Relaxed surfaces of Zn5Ni2O9 (I41/acd)

Miller indices refer to the conventional cell with roughly a = 12.3 Å, c = 8.4 Å. A slab's termination, or an adsorbate's site, needn't be the most stable one. Unless it was free, the lattice is the bulk crystal's, which may come from another functional.

A (001) slab (24 Ni, 108 O and 60 Zn atoms), relaxed in r2SCAN+U:
192
Lattice="12.3111 0 0 0 12.3111 0 0 0 25.0754" pbc="T T F"
O 4.337 0.84 6.947
O 7.974 5.315 6.947
O 1.818 6.996 6.947
O 10.493 11.471 6.947
Zn 6.302 0.926 7.196
O 10.145 2.808 7.232
Zn 0 3.078 7.197
O 6.156 3.078 7.196
O 2.166 3.348 7.232
Zn 6.009 5.229 7.196
Zn 12.165 7.082 7.196
O 8.322 8.963 7.232
O 0 9.233 7.196
Zn 6.156 9.233 7.197
O 3.989 9.503 7.232
Zn 0.147 11.385 7.196
O 12.036 1.113 7.288
Zn 4.051 2.74 7.309
Zn 8.26 3.416 7.309
O 0.275 5.042 7.288
O 6.431 7.269 7.288
Zn 2.105 8.895 7.309
Zn 10.207 9.571 7.309
O 5.88 11.198 7.288
Ni 10.191 0.935 7.352
Ni 2.12 5.22 7.352
Ni 8.276 7.091 7.352
Ni 4.035 11.376 7.352
O 8.293 0.951 7.486
O 4.018 5.204 7.486
O 10.173 7.107 7.486
O 2.138 11.36 7.486
O 10.146 1.038 9.158
O 2.165 5.117 9.158
O 8.321 7.194 9.158
O 3.99 11.273 9.158
O 6.402 0.984 9.342
Zn 2.108 2.932 9.286
Zn 6.156 3.078 9.291
Zn 10.203 3.224 9.286
O 5.909 5.171 9.342
O 12.065 7.14 9.342
Zn 4.047 9.087 9.286
Zn 0 9.233 9.291
Zn 8.264 9.379 9.286
O 0.246 11.327 9.342
Ni 8.263 0.944 9.363
Zn 12.229 1.011 9.378
O 8.207 2.823 9.382
O 0 3.078 9.386
O 4.104 3.332 9.382
Zn 0.082 5.144 9.378
Ni 4.048 5.211 9.363
Ni 10.203 7.1 9.363
Zn 6.237 7.167 9.378
O 10.26 8.979 9.382
O 6.156 9.233 9.386
O 2.051 9.488 9.382
Zn 6.074 11.3 9.378
Ni 2.108 11.367 9.363
O 2.063 0.927 9.608
O 10.248 5.229 9.608
O 4.093 7.082 9.608
O 8.218 11.384 9.608
O 8.197 0.934 11.24
O 4.114 5.222 11.24
O 10.27 7.089 11.24
O 2.042 11.377 11.24
Zn 6.026 0.978 11.43
O 2.078 2.826 11.441
O 10.233 3.33 11.441
Zn 6.285 5.177 11.43
Zn 0.129 7.134 11.43
O 4.077 8.981 11.441
O 8.234 9.485 11.441
Zn 12.182 11.333 11.43
Ni 2.132 0.948 11.482
O 0.253 1.008 11.509
Zn 8.247 2.958 11.518
Zn 0 3.078 11.486
O 6.156 3.078 11.467
Zn 4.064 3.198 11.518
O 12.058 5.147 11.509
Ni 10.179 5.208 11.482
Ni 4.024 7.103 11.482
O 5.903 7.164 11.509
Zn 10.22 9.113 11.518
O 0 9.233 11.467
Zn 6.156 9.233 11.486
Zn 2.091 9.353 11.518
O 6.409 11.303 11.509
Ni 8.288 11.363 11.482
O 4.007 1.032 11.719
O 8.304 5.124 11.719
O 2.148 7.187 11.719
O 10.163 11.279 11.719
O 2.148 1.032 13.356
O 10.163 5.124 13.356
O 4.007 7.187 13.356
O 8.304 11.279 13.356
Ni 4.024 0.948 13.593
Zn 0.129 0.978 13.645
O 5.903 1.008 13.566
O 4.077 2.826 13.634
Zn 10.22 2.958 13.558
O 0 3.078 13.609
Zn 6.156 3.078 13.589
Zn 2.091 3.198 13.558
O 8.234 3.33 13.634
O 6.409 5.147 13.566
Ni 8.288 5.208 13.593
Zn 12.182 5.177 13.645
Ni 2.132 7.103 13.593
Zn 6.026 7.134 13.645
O 0.253 7.164 13.566
O 2.078 8.981 13.634
Zn 8.247 9.113 13.558
Zn 0 9.233 13.589
O 6.156 9.233 13.609
Zn 4.064 9.353 13.558
O 10.233 9.485 13.634
Zn 6.285 11.333 13.645
O 12.058 11.303 13.566
Ni 10.179 11.363 13.593
O 10.27 0.934 13.835
O 2.042 5.222 13.835
O 8.197 7.089 13.835
O 4.114 11.377 13.835
O 4.093 0.927 15.467
O 8.218 5.229 15.467
O 2.063 7.082 15.467
O 10.248 11.384 15.467
Ni 10.203 0.944 15.712
Zn 6.237 1.011 15.697
O 12.065 0.984 15.733
O 10.26 2.823 15.693
O 6.156 3.078 15.69
O 2.051 3.332 15.693
Zn 6.074 5.144 15.697
O 0.246 5.171 15.733
Ni 2.108 5.211 15.712
O 6.402 7.14 15.733
Ni 8.263 7.1 15.712
Zn 12.229 7.167 15.697
O 8.207 8.979 15.693
O 0 9.233 15.69
O 4.104 9.488 15.693
Zn 0.082 11.3 15.697
O 5.909 11.327 15.733
Ni 4.048 11.367 15.712
Zn 4.047 2.932 15.79
Zn 0 3.078 15.784
Zn 8.264 3.224 15.79
Zn 2.108 9.087 15.79
Zn 6.156 9.233 15.784
Zn 10.203 9.379 15.79
O 8.321 1.038 15.917
O 3.99 5.117 15.917
O 10.146 7.194 15.917
O 2.165 11.273 15.917
O 10.173 0.951 17.589
O 2.138 5.204 17.589
O 8.293 7.107 17.589
O 4.018 11.36 17.589
Ni 8.276 0.935 17.724
Ni 4.035 5.22 17.724
Ni 10.191 7.091 17.724
Ni 2.12 11.376 17.724
O 6.431 1.113 17.787
Zn 2.105 2.74 17.767
O 8.322 2.808 17.844
O 3.989 3.348 17.844
Zn 10.207 3.416 17.767
O 5.88 5.042 17.787
O 12.036 7.269 17.787
Zn 4.051 8.895 17.767
O 10.145 8.963 17.844
O 2.166 9.503 17.844
Zn 8.26 9.571 17.767
O 0.275 11.198 17.787
Zn 12.165 0.926 17.88
O 0 3.078 17.879
Zn 6.156 3.078 17.878
Zn 0.147 5.229 17.88
Zn 6.302 7.082 17.88
Zn 0 9.233 17.878
O 6.156 9.233 17.879
Zn 6.009 11.385 17.88
O 1.818 0.84 18.129
O 10.493 5.315 18.129
O 4.337 6.996 18.129
O 7.974 11.471 18.129

A (100) slab (16 Ni, 72 O and 40 Zn atoms), relaxed in r2SCAN+U with the first 44 atoms held:
128
Lattice="8.4869 0 0 0 12.3111 0 0 0 24.4989" pbc="T T F"
O 7.669 1.037 11.245
O 3.426 5.118 11.245
O 0.817 7.193 11.245
O 5.061 11.274 11.245
Ni 1.061 0.949 11.265
O 1.091 2.829 11.324
Zn 3.229 2.949 11.295
Zn 7.472 3.207 11.295
O 5.335 3.326 11.324
Ni 5.304 5.206 11.265
Ni 7.426 7.105 11.265
O 7.395 8.985 11.324
Zn 5.258 9.105 11.295
Zn 1.014 9.362 11.295
O 3.152 9.482 11.324
Ni 3.183 11.362 11.265
O 2.939 0.929 11.353
O 7.183 5.227 11.353
O 5.548 7.084 11.353
O 1.304 11.382 11.353
O 1.03 1.008 13.146
O 5.274 5.147 13.146
O 7.457 7.164 13.146
O 3.213 11.303 13.146
Zn 7.38 0.979 13.265
Zn 3.136 5.176 13.265
Zn 1.107 7.135 13.265
Zn 5.351 11.332 13.265
Zn 1.061 3.078 13.394
O 3.183 3.078 13.394
Zn 5.304 3.078 13.394
O 7.426 3.078 13.394
O 1.061 9.233 13.394
Zn 3.183 9.233 13.394
O 5.304 9.233 13.394
Zn 7.426 9.233 13.394
Zn 3.136 0.979 13.523
Zn 7.38 5.176 13.523
Zn 5.351 7.135 13.523
Zn 1.107 11.332 13.523
O 5.274 1.008 13.642
O 1.03 5.147 13.642
O 3.213 7.164 13.642
O 7.457 11.303 13.642
O 3.154 1.055 6.968
O 7.397 5.101 6.968
O 5.333 7.211 6.968
O 1.089 11.256 6.968
O 1.055 3.099 7.243
O 5.298 3.056 7.243
O 3.189 9.212 7.243
O 7.432 9.255 7.243
Zn 5.142 1.034 7.294
Zn 3.161 3.038 7.262
Zn 7.404 3.117 7.262
Zn 0.899 5.121 7.294
Zn 3.344 7.19 7.294
Zn 5.326 9.194 7.262
Zn 1.083 9.273 7.262
Zn 7.588 11.277 7.294
Zn 1.181 0.954 7.365
O 7.487 0.989 7.444
O 3.244 5.167 7.444
Zn 5.425 5.202 7.365
O 1 7.144 7.444
Zn 7.306 7.109 7.365
O 5.243 11.322 7.444
Zn 3.062 11.358 7.365
O 5.553 0.932 9.321
O 7.404 2.818 9.314
Zn 5.28 2.998 9.323
Zn 1.037 3.157 9.323
O 3.161 3.337 9.314
O 1.31 5.223 9.321
O 2.934 7.088 9.321
O 1.083 8.974 9.314
Zn 3.207 9.154 9.323
Zn 7.45 9.313 9.323
O 5.326 9.493 9.314
O 7.177 11.379 9.321
Ni 7.432 0.947 9.365
O 0.818 1.02 9.396
O 5.062 5.135 9.396
Ni 3.188 5.209 9.365
Ni 1.055 7.102 9.365
O 7.669 7.176 9.396
O 3.425 11.291 9.396
Ni 5.299 11.364 9.365
O 7.182 0.923 15.444
O 2.939 5.232 15.444
O 1.305 7.079 15.444
O 5.548 11.388 15.444
O 3.452 1.026 15.529
Ni 5.315 0.963 15.533
O 5.336 2.838 15.46
O 1.093 3.318 15.46
O 7.696 5.13 15.529
Ni 1.071 5.192 15.533
Ni 3.172 7.119 15.533
O 5.035 7.181 15.529
O 3.151 8.993 15.46
O 7.394 9.473 15.46
O 0.791 11.286 15.529
Ni 7.416 11.348 15.533
Zn 7.5 2.898 15.57
Zn 3.256 3.257 15.57
Zn 0.987 9.054 15.57
Zn 5.231 9.413 15.57
Ni 3.171 0.926 17.318
Ni 7.414 5.23 17.318
Ni 5.316 7.081 17.318
Ni 1.073 11.385 17.318
O 5.037 1.065 17.372
O 0.794 5.091 17.372
O 3.45 7.22 17.372
O 7.693 11.246 17.372
O 1.347 0.936 17.495
O 3.14 2.76 17.525
Zn 1.04 2.99 17.508
Zn 5.284 3.166 17.508
O 7.384 3.395 17.525
O 5.591 5.22 17.495
O 7.14 7.092 17.495
O 5.347 8.916 17.525
Zn 7.446 9.145 17.508
Zn 3.203 9.321 17.508
O 1.103 9.551 17.525
O 2.896 11.375 17.495

A (110) slab (16 Ni, 72 O and 40 Zn atoms), relaxed in r2SCAN+U:
128
Lattice="8.4869 0 0 4.2434 8.7053 0 0 0 30.3159" pbc="T T F"
O 4.985 0.7 7.031
O 5.624 3.652 7.031
Zn 3.14 0.739 7.178
Zn 7.468 3.613 7.178
O 1.25 0.54 7.283
O 9.358 3.813 7.283
O 9.196 6.431 7.348
O 5.656 6.627 7.348
Zn 4.598 5.046 7.637
Zn 10.254 8.012 7.637
Ni 7.426 6.529 7.661
Zn 5.304 2.176 8.336
Zn 1.061 2.176 8.407
Ni 9.56 5.11 8.603
Ni 5.292 7.948 8.603
O 3.209 2.127 8.711
O 7.399 2.225 8.711
O 3.011 5.181 8.655
O 11.841 7.877 8.655
O 7.735 5.134 8.751
O 7.117 7.924 8.751
O 1.007 0.572 9.904
O 9.602 3.78 9.904
Ni 3.183 6.529 9.969
O 9.814 6.464 9.969
O 5.038 6.594 9.969
Zn 3.192 0.738 10.103
Zn 7.425 0.79 10.091
Zn 3.183 3.563 10.091
Zn 7.417 3.614 10.103
O 5.339 0.881 10.282
O 5.269 3.472 10.282
O 3.207 5.236 11.316
O 11.645 7.822 11.316
Zn 5.354 5.128 11.404
Zn 9.498 7.93 11.404
O 3.426 2.125 11.641
Ni 5.304 2.176 11.649
O 7.183 2.227 11.641
Zn 9.622 4.913 11.571
Zn 5.23 8.145 11.571
O 7.479 4.86 11.688
O 7.373 8.198 11.688
O 5.054 0.785 12.923
O 5.555 3.568 12.923
O 5.309 6.532 12.946
O 9.543 6.526 12.946
Ni 3.18 0.838 13.002
Ni 7.428 3.514 13.002
Zn 3.183 6.529 12.96
Zn 7.426 6.529 12.964
O 1.299 0.791 13.079
O 9.309 3.562 13.079
Ni 1.061 2.176 14.348
O 7.4 4.904 14.27
O 7.452 8.153 14.27
O 2.939 2.09 14.403
O 7.67 2.262 14.403
Zn 5.256 4.953 14.367
Zn 9.596 8.105 14.367
Zn 9.501 5.132 14.544
Zn 5.351 7.926 14.544
O 3.148 5.239 14.6
O 11.704 7.819 14.6
O 1.026 0.886 15.716
O 9.583 3.467 15.716
Zn 7.379 0.779 15.772
Zn 3.229 3.573 15.772
Zn 3.135 0.6 15.948
Zn 7.474 3.752 15.948
O 5.061 6.443 15.913
O 9.791 6.615 15.913
O 5.278 0.552 16.046
O 5.331 3.801 16.046
Ni 3.183 6.529 15.968
O 3.421 5.144 17.237
O 11.431 7.914 17.237
Ni 5.302 5.191 17.314
Ni 9.55 7.867 17.314
Zn 1.061 2.176 17.355
O 3.187 2.179 17.37
Zn 5.304 2.176 17.352
O 7.422 2.174 17.37
O 7.175 5.138 17.393
O 7.677 7.92 17.393
O 5.357 0.507 18.628
O 5.251 3.846 18.628
Zn 7.501 0.561 18.745
Zn 3.108 3.792 18.745
O 5.547 6.478 18.675
Ni 7.426 6.529 18.667
O 9.305 6.58 18.675
Zn 3.232 0.776 18.912
Zn 7.377 3.577 18.912
O 1.086 0.883 19
O 9.523 3.47 19
O 7.461 5.234 20.034
O 7.391 7.824 20.034
Zn 5.313 5.091 20.213
Zn 9.547 5.142 20.225
Zn 5.305 7.916 20.225
Zn 9.539 7.967 20.213
O 7.693 2.111 20.347
Ni 1.061 2.176 20.347
O 2.916 2.242 20.347
O 3.129 4.925 20.412
O 11.723 8.133 20.412
O 5.613 0.782 21.565
O 4.995 3.571 21.565
O 5.331 6.48 21.604
O 9.521 6.578 21.604
O 0.889 0.828 21.661
Ni 7.438 0.758 21.713
O 9.72 3.524 21.661
Ni 3.171 3.595 21.713
Zn 3.183 6.529 21.909
Zn 7.426 6.529 21.98
Zn 2.476 0.693 22.679
Ni 5.304 2.176 22.655
Zn 8.133 3.66 22.679
O 7.074 2.078 22.968
O 3.535 2.274 22.968
O 3.372 4.893 23.033
O 11.48 8.165 23.033
Zn 5.262 5.092 23.138
Zn 9.59 7.966 23.138
O 7.107 5.053 23.285
O 7.745 8.005 23.285

A (310) slab (24 Ni, 108 O and 60 Zn atoms), relaxed in r2SCAN+U with the first 76 atoms held:
192
Lattice="8.4869 0 0 4.2434 19.4655 0 0 0 25.3358" pbc="T T F"
Zn 5.258 4.081 10.468
Zn 1.014 4.325 10.549
O 3.183 10.706 10.464
Zn 5.304 10.706 10.464
O 7.426 10.706 10.464
Zn 9.548 10.706 10.464
Zn 5.258 17.332 10.461
O 7.395 17.436 10.526
O 3.152 4.448 10.56
O 9.517 12.748 10.883
Zn 7.38 12.738 11.006
O 9.304 19.161 11.018
O 9.791 6.26 11.133
Ni 7.426 19.238 11.065
O 5.061 6.123 11.202
Ni 3.183 6.213 11.21
O 5.548 19.23 11.154
Zn 3.136 12.656 11.25
O 5.274 12.591 11.354
O 3.213 14.661 11.521
Zn 5.351 14.595 11.625
O 2.939 1.527 11.742
Ni 1.061 1.574 11.665
O 7.669 1.663 11.674
O 2.939 8.022 11.721
Ni 9.548 8.014 11.81
O 7.669 8.091 11.858
Zn 9.594 14.514 11.869
O 7.457 14.504 11.992
O 1.091 3.339 12.315
Zn 3.229 3.461 12.326
O 9.578 9.816 12.349
Zn 7.472 3.706 12.407
Zn 3.229 9.92 12.415
O 5.304 16.546 12.411
Zn 7.426 16.546 12.411
O 9.548 16.546 12.411
Zn 11.669 16.546 12.411
O 5.335 3.81 12.473
Zn 7.472 10.165 12.496
O 5.335 10.287 12.506
O 7.457 18.588 12.83
O 3.426 5.535 12.964
Ni 5.304 5.612 13.011
Zn 9.594 18.577 12.952
O 7.183 5.604 13.101
O 3.426 11.962 13.148
O 7.183 12.099 13.08
Ni 5.304 12.052 13.156
Zn 5.351 18.496 13.197
O 11.7 18.431 13.301
O 1.03 1.035 13.467
Zn 7.38 0.97 13.572
Ni 7.426 7.413 13.612
O 9.304 7.503 13.62
O 5.548 7.366 13.689
O 5.548 13.862 13.667
Zn 3.136 0.888 13.816
Ni 7.426 13.853 13.757
O 9.304 13.93 13.804
O 5.274 0.878 13.939
O 7.395 9.178 14.262
Zn 5.258 9.301 14.272
O 7.395 15.656 14.296
Zn 1.061 2.92 14.357
O 3.183 2.92 14.357
Zn 5.304 2.92 14.357
O 7.426 2.92 14.357
Zn 9.501 9.545 14.354
O 3.152 9.65 14.419
Zn 5.258 15.76 14.361
Zn 9.501 16.004 14.443
O 11.639 16.127 14.453
O 5.274 4.962 14.776
Zn 3.136 4.952 14.899
O 5.061 11.375 14.911
O 9.048 7.364 7.056
O 1.417 1.291 7.189
O 5.569 7.821 7.226
Ni 7.437 7.789 7.303
Zn 3.254 1.38 7.419
O 3.51 3.32 7.376
O 5.732 14.378 7.433
O 5.125 1.038 7.504
O 9.142 14.152 7.477
O 7.002 16.317 7.551
Zn 0.967 3.022 7.736
Zn 5.429 2.98 7.769
Ni 7.483 14.563 7.769
Ni 5.331 9.503 7.931
O 7.185 9.495 7.852
O 3.537 9.638 7.881
O 11.884 15.841 7.996
Ni 5.238 15.989 7.986
O 7.424 2.942 8.085
O 5.428 11.248 8.448
Zn 7.505 11.382 8.431
Zn 3.226 11.509 8.431
O 1.069 4.786 8.538
Zn 3.209 4.773 8.525
O 9.553 11.621 8.538
Zn 7.636 17.813 8.487
Zn 11.494 17.778 8.456
O 5.024 17.873 8.496
O 5.402 4.864 8.597
O 9.6 18.118 8.596
Zn 0.771 0.348 8.729
Zn 7.441 4.895 8.653
O 7.401 6.875 8.867
Zn 9.671 6.858 8.856
Zn 5.219 6.799 8.974
O 7.667 13.289 9.076
Ni 9.541 13.391 9.113
O 3.388 0.254 9.246
Ni 5.311 0.41 9.231
O 7.201 0.423 9.221
O 2.924 13.367 9.161
O 3.201 6.729 9.355
Zn 3.079 8.787 9.626
O 5.34 8.804 9.606
Ni 11.651 15.203 9.724
O 5.044 15.373 9.739
O 5.557 2.189 9.829
Ni 7.411 2.18 9.846
O 9.787 15.158 9.82
O 0.812 2.078 9.869
Zn 7.388 8.636 9.976
O 9.494 8.613 10.018
O 11.604 16.95 10.393
Zn 9.524 17.131 10.403
O 7.461 3.966 10.451
Ni 3.191 11.455 14.942
O 9.802 11.473 14.946
Zn 7.392 4.862 15.041
O 9.815 17.946 14.979
O 5.049 17.79 15.055
Ni 11.671 17.891 15.081
O 1.065 4.835 15.218
O 7.481 6.888 15.431
Zn 9.561 6.908 15.507
O 2.946 13.233 15.549
Ni 9.562 13.251 15.527
O 7.672 13.352 15.541
O 7.239 0.213 15.623
O 3.475 0.232 15.708
Ni 5.341 0.197 15.69
Zn 5.279 6.818 15.724
O 3.114 6.735 15.878
O 9.581 15.024 16.203
O 5.215 2.04 16.264
O 5.281 8.813 16.257
O 9.596 8.808 16.37
Zn 7.527 15.392 16.386
O 1.106 2.454 16.471
Zn 11.605 15.37 16.482
O 5.267 15.522 16.477
Zn 7.301 8.73 16.628
Zn 3.277 8.841 16.591
Zn 3.168 2.258 16.667
Zn 9.37 10.716 16.823
Zn 5.438 10.834 16.802
O 3.235 10.851 16.754
Ni 5.313 17.36 16.804
O 11.938 17.353 16.838
Zn 6.759 2.884 17.049
O 2.952 4.242 16.978
Ni 1.107 4.253 16.959
O 7.11 17.242 16.953
O 7.697 4.495 17.099
Zn 8.48 0.842 17.174
O 7.405 10.65 17.17
O 9.533 12.599 17.323
O 9.3 18.823 17.345
Zn 7.348 12.574 17.446
Ni 7.473 18.991 17.364
O 5.044 5.936 17.513
Zn 3.288 12.666 17.539
O 5.598 19.02 17.47
O 1.366 5.907 17.635
Ni 3.195 6.054 17.561
Zn 6.899 6.109 17.911
O 5.289 12.507 17.884
Zn 5.44 14.384 18.045
O 7.522 14.416 18.202
Zn 9.525 14.422 18.214
O 3.465 1.09 18.271
O 2.981 7.718 18.279
O 7.701 7.729 18.329
Zn 9.546 7.791 18.278
O 11.501 14.451 18.276
Zn 5.394 0.986 18.399
O 7.153 1.572 18.386
